Relaxed structures from a DFT study of CHCHCHCHCHC adsorbed on Ru/Si-terminated CsCl-type RuSi(110)

They can include metastable forms and reference structures, such as a clean host or a free molecule. Learned potentials proposed many of the starting structures, and made any amorphous part.

A slab (C6H5Ru32Si32), relaxed in rev-vdW-DF2 with the first 32 atoms held:
75
Lattice="10.1525 0 0 -3.3842 9.5719 0 0 0 22.5" pbc="T T F"
Ru 0.846 1.196 6
Si 3.384 1.196 6
Ru 5.922 1.196 6
Si 8.46 1.196 6
Si 0 3.59 6
Ru 2.538 3.59 6
Si 5.076 3.59 6
Ru 7.614 3.59 6
Ru -0.846 5.982 6
Si 1.692 5.982 6
Ru 4.23 5.982 6
Si 6.768 5.982 6
Si -1.692 8.375 6
Ru 0.846 8.375 6
Si 3.384 8.375 6
Ru 5.922 8.375 6
Si 0 0 8.072
Ru 2.538 0 8.072
Si 5.076 0 8.072
Ru 7.614 0 8.072
Ru -0.846 2.393 8.072
Si 1.692 2.393 8.072
Ru 4.23 2.393 8.072
Si 6.768 2.393 8.072
Si -1.692 4.786 8.072
Ru 0.846 4.786 8.072
Si 3.384 4.786 8.072
Ru 5.922 4.786 8.072
Ru -2.538 7.179 8.072
Si 0 7.179 8.072
Ru 2.538 7.179 8.072
Si 5.076 7.179 8.072
Ru 0.843 1.183 10.065
Ru 5.902 1.182 10.06
Si 8.451 1.212 10.138
Ru 2.518 3.6 10.113
Ru 7.584 3.596 10.109
Ru -0.838 5.971 10.085
Ru 0.88 8.345 10.134
Ru 5.927 8.359 10.134
Si 3.38 1.187 10.163
Si -0.018 3.574 10.169
Si 5.09 3.555 10.161
Si 1.696 6 10.208
Ru 4.232 6.007 10.163
Si 6.778 5.976 10.187
Si -1.694 8.367 10.18
Si 3.359 8.411 10.187
Ru 2.516 0.022 12.113
Ru 7.594 0.126 12.103
Ru 4.298 2.313 12.096
Ru -0.835 2.365 12.099
Si 3.52 4.704 12.124
Ru 0.78 4.84 12.146
Ru -2.45 7.089 12.146
Ru 5.967 4.741 12.21
Si -0.03 7.222 12.215
Si 4.973 7.469 12.178
Si 0.024 0.022 12.26
Si 1.649 2.323 12.345
Si -1.648 4.718 12.282
Ru 2.515 7.133 12.278
Si 1.711 9.535 12.293
Si 6.796 2.464 12.388
C 2.362 3.813 13.317
C 5.832 6.481 13.52
H 6.765 6.689 14.1
C 1.66 4.658 14.214
C 4.812 5.704 14.15
C 3.491 6.457 14.232
C 2.162 6.014 14.439
H 3.68 7.443 14.679
H 0.872 4.287 14.879
H 5.041 5.029 14.986
H 1.514 6.678 15.018

A slab (C6H5Ru32Si32), relaxed in rev-vdW-DF2 with the first 32 atoms held:
75
Lattice="10.1525 0 0 -3.3842 9.5719 0 0 0 22.5" pbc="T T F"
Ru 0.846 1.196 6
Si 3.384 1.196 6
Ru 5.922 1.196 6
Si 8.46 1.196 6
Si 0 3.59 6
Ru 2.538 3.59 6
Si 5.076 3.59 6
Ru 7.614 3.59 6
Ru -0.846 5.982 6
Si 1.692 5.982 6
Ru 4.23 5.982 6
Si 6.768 5.982 6
Si -1.692 8.375 6
Ru 0.846 8.375 6
Si 3.384 8.375 6
Ru 5.922 8.375 6
Si 0 0 8.072
Ru 2.538 0 8.072
Si 5.076 0 8.072
Ru 7.614 0 8.072
Ru -0.846 2.393 8.072
Si 1.692 2.393 8.072
Ru 4.23 2.393 8.072
Si 6.768 2.393 8.072
Si -1.692 4.786 8.072
Ru 0.846 4.786 8.072
Si 3.384 4.786 8.072
Ru 5.922 4.786 8.072
Ru -2.538 7.179 8.072
Si 0 7.179 8.072
Ru 2.538 7.179 8.072
Si 5.076 7.179 8.072
Ru 0.866 1.188 10.072
Ru 5.923 1.208 10.079
Si 0.031 3.565 10.141
Ru 2.584 3.572 10.123
Ru -0.887 6.001 10.132
Si 1.677 6 10.148
Ru 4.23 5.963 10.147
Ru 0.828 8.381 10.079
Ru 5.927 8.366 10.089
Si 3.388 1.191 10.178
Si 8.464 1.178 10.158
Si 5.074 3.576 10.161
Ru 7.601 3.633 10.172
Si 6.759 5.985 10.179
Si -1.699 8.382 10.169
Si 3.376 8.389 10.165
Ru 7.606 0.011 12.118
Ru -0.797 2.312 12.098
Ru 0.874 4.78 12.074
Ru 2.476 7.25 12.12
Ru -0.863 9.566 12.116
Ru 4.369 2.339 12.16
Si 1.711 2.392 12.185
Si 6.861 2.389 12.242
Si -0.039 7.161 12.194
Si 4.962 7.212 12.231
Ru 7.468 7.229 12.189
Si 5.079 0.027 12.26
Si -1.465 4.585 12.326
Ru 5.865 4.789 12.298
Si 6.737 9.548 12.31
Si 3.198 5.004 12.466
C 7.518 5.477 13.373
C 4.236 4.117 13.696
H 4.052 3.002 13.953
C 7.527 6.457 14.387
C 5.268 4.7 14.472
H -1.666 6.743 14.832
H 5.942 4 14.987
C 5.217 6.044 15.077
C 6.319 6.833 15.108
H 4.278 6.367 15.536
H 6.311 7.782 15.649

A slab (C6H5Ru32Si32), relaxed in rev-vdW-DF2 with the first 32 atoms held:
75
Lattice="10.1525 0 0 -3.3842 9.5719 0 0 0 22.5" pbc="T T F"
Ru 0.846 1.196 6
Si 3.384 1.196 6
Ru 5.922 1.196 6
Si 8.46 1.196 6
Si 0 3.59 6
Ru 2.538 3.59 6
Si 5.076 3.59 6
Ru 7.614 3.59 6
Ru -0.846 5.982 6
Si 1.692 5.982 6
Ru 4.23 5.982 6
Si 6.768 5.982 6
Si -1.692 8.375 6
Ru 0.846 8.375 6
Si 3.384 8.375 6
Ru 5.922 8.375 6
Si 0 0 8.072
Ru 2.538 0 8.072
Si 5.076 0 8.072
Ru 7.614 0 8.072
Ru -0.846 2.393 8.072
Si 1.692 2.393 8.072
Ru 4.23 2.393 8.072
Si 6.768 2.393 8.072
Si -1.692 4.786 8.072
Ru 0.846 4.786 8.072
Si 3.384 4.786 8.072
Ru 5.922 4.786 8.072
Ru -2.538 7.179 8.072
Si 0 7.179 8.072
Ru 2.538 7.179 8.072
Si 5.076 7.179 8.072
Ru 5.9 1.216 10.087
Ru 2.572 3.584 10.106
Si 5.077 3.607 10.141
Ru 7.631 3.572 10.112
Ru -0.852 5.977 10.058
Si 1.697 5.979 10.143
Ru 4.246 5.998 10.065
Si 3.382 8.345 10.134
Ru 0.837 8.372 10.085
Ru 5.946 8.42 10.143
Si 3.384 1.178 10.212
Si 8.442 1.188 10.19
Si -0.03 3.588 10.189
Si 6.759 5.965 10.154
Si -1.671 8.319 10.167
Ru 0.85 1.232 10.259
Ru 7.525 0.037 12.135
Ru 0.814 4.848 12.067
Ru 5.862 4.778 12.102
Ru 2.563 7.127 12.097
Ru 7.606 7.077 12.106
Ru 4.191 2.286 12.231
Ru -0.713 9.509 12.244
Si 1.758 9.471 12.192
Si 6.632 2.419 12.255
Ru 9.099 2.47 12.301
Si 1.663 2.567 12.26
Si 3.367 4.724 12.287
Si 8.431 4.801 12.312
Si -0.008 7.176 12.316
Si 5.073 7.209 12.255
Si -3.125 9.382 12.262
C 9.111 0.517 13.331
C 3.622 1.077 13.902
C 1.469 2.238 14.166
C 2.261 0.97 14.301
C 9.11 1.506 14.352
H 4.344 0.525 14.522
C 0.026 2.404 14.498
H 2.022 3.052 14.664
H 8.196 1.691 14.927
H 1.978 0.248 15.08
H -0.194 3.292 15.099

A slab (C6H5Ru32Si32), relaxed in rev-vdW-DF2 with the first 32 atoms held:
75
Lattice="10.1525 0 0 -3.3842 9.5719 0 0 0 22.5" pbc="T T F"
Ru 0.846 1.196 6
Si 3.384 1.196 6
Ru 5.922 1.196 6
Si 8.46 1.196 6
Si 0 3.59 6
Ru 2.538 3.59 6
Si 5.076 3.59 6
Ru 7.614 3.59 6
Ru -0.846 5.982 6
Si 1.692 5.982 6
Ru 4.23 5.982 6
Si 6.768 5.982 6
Si -1.692 8.375 6
Ru 0.846 8.375 6
Si 3.384 8.375 6
Ru 5.922 8.375 6
Si 0 0 8.072
Ru 2.538 0 8.072
Si 5.076 0 8.072
Ru 7.614 0 8.072
Ru -0.846 2.393 8.072
Si 1.692 2.393 8.072
Ru 4.23 2.393 8.072
Si 6.768 2.393 8.072
Si -1.692 4.786 8.072
Ru 0.846 4.786 8.072
Si 3.384 4.786 8.072
Ru 5.922 4.786 8.072
Ru -2.538 7.179 8.072
Si 0 7.179 8.072
Ru 2.538 7.179 8.072
Si 5.076 7.179 8.072
Ru 0.818 1.214 10.108
Si 3.359 1.194 10.145
Ru 5.906 1.227 10.113
Ru 2.544 3.612 10.067
Ru 7.631 3.561 10.119
Ru -0.853 6.008 10.09
Si 1.695 5.98 10.137
Ru 0.83 8.404 10.076
Si 8.469 1.21 10.156
Si 0.036 3.571 10.165
Si 5.05 3.593 10.186
Ru 4.284 5.974 10.184
Si 6.767 5.96 10.197
Ru 5.969 8.333 10.167
Si -1.689 8.357 10.202
Si 3.344 8.404 10.167
Ru 2.513 0.012 12.117
Ru 7.663 0.051 12.083
Ru 4.107 2.377 12.113
Si -1.554 4.684 12.058
Ru 0.886 4.81 12.09
Ru 2.433 7.175 12.093
Ru -0.787 2.341 12.241
Si -3.339 9.495 12.214
Si 1.655 9.545 12.247
Si 6.464 2.307 12.339
Si 1.639 2.401 12.316
Ru 6.073 4.712 12.273
Si 3.424 4.794 12.284
Ru -2.429 7 12.287
Si 0.017 7.215 12.306
Si 4.775 7.352 12.283
C 5.918 6.465 13.344
C 7.725 1.984 13.698
C 7.372 4.398 14.119
C 8.277 3.202 14.181
H 7.874 1.073 14.3
C 6.878 6.777 14.343
C 7.859 5.761 14.458
H 6.443 4.182 14.679
H -1.111 3.193 14.969
H -1.379 5.91 15.042
H 6.873 7.682 14.957

A slab (C6H5Ru32Si32), relaxed in rev-vdW-DF2 with the first 32 atoms held:
75
Lattice="10.1525 0 0 -3.3842 9.5719 0 0 0 22.5" pbc="T T F"
Ru 0.846 1.196 6
Si 3.384 1.196 6
Ru 5.922 1.196 6
Si 8.46 1.196 6
Si 0 3.59 6
Ru 2.538 3.59 6
Si 5.076 3.59 6
Ru 7.614 3.59 6
Ru -0.846 5.982 6
Si 1.692 5.982 6
Ru 4.23 5.982 6
Si 6.768 5.982 6
Si -1.692 8.375 6
Ru 0.846 8.375 6
Si 3.384 8.375 6
Ru 5.922 8.375 6
Si 0 0 8.072
Ru 2.538 0 8.072
Si 5.076 0 8.072
Ru 7.614 0 8.072
Ru -0.846 2.393 8.072
Si 1.692 2.393 8.072
Ru 4.23 2.393 8.072
Si 6.768 2.393 8.072
Si -1.692 4.786 8.072
Ru 0.846 4.786 8.072
Si 3.384 4.786 8.072
Ru 5.922 4.786 8.072
Ru -2.538 7.179 8.072
Si 0 7.179 8.072
Ru 2.538 7.179 8.072
Si 5.076 7.179 8.072
Ru 5.912 1.184 10.05
Ru 0.827 1.214 10.142
Ru 7.593 3.633 10.098
Ru -0.82 5.971 10.111
Ru 4.258 5.971 10.086
Si -1.698 8.334 10.14
Ru 0.868 8.356 10.06
Ru 5.915 8.39 10.1
Si 3.424 1.147 10.156
Si 8.431 1.215 10.207
Si -0.026 3.575 10.207
Ru 2.529 3.571 10.153
Si 5.111 3.563 10.213
Si 1.678 6.001 10.169
Si 6.745 5.987 10.214
Si 3.391 8.392 10.17
Si 3.316 4.863 12.072
Ru -2.54 7.193 12.124
Ru 2.558 7.212 12.112
Ru -0.836 9.425 12.075
Ru 7.608 0.053 12.155
Si 1.904 2.119 12.164
Ru 4.327 2.324 12.158
Ru 9.187 2.493 12.232
Ru 0.764 4.827 12.207
Si 8.341 4.83 12.178
Si 1.691 9.558 12.231
Si -0.013 0.035 12.283
Ru 5.772 4.779 12.269
Si 5.092 7.259 12.292
Si 0.011 7.141 12.387
Si 6.787 2.42 12.913
C 0.778 2.973 13.312
H 3.803 2.446 14.136
C 6.347 3.701 14.237
C 3.775 3.561 14.316
C 1.191 3.896 14.309
C 5.07 4.227 14.515
C 2.573 4.184 14.658
H 7.175 4.197 14.759
H 0.444 4.364 14.96
H 2.688 5.115 15.228
H 5.03 5.117 15.157
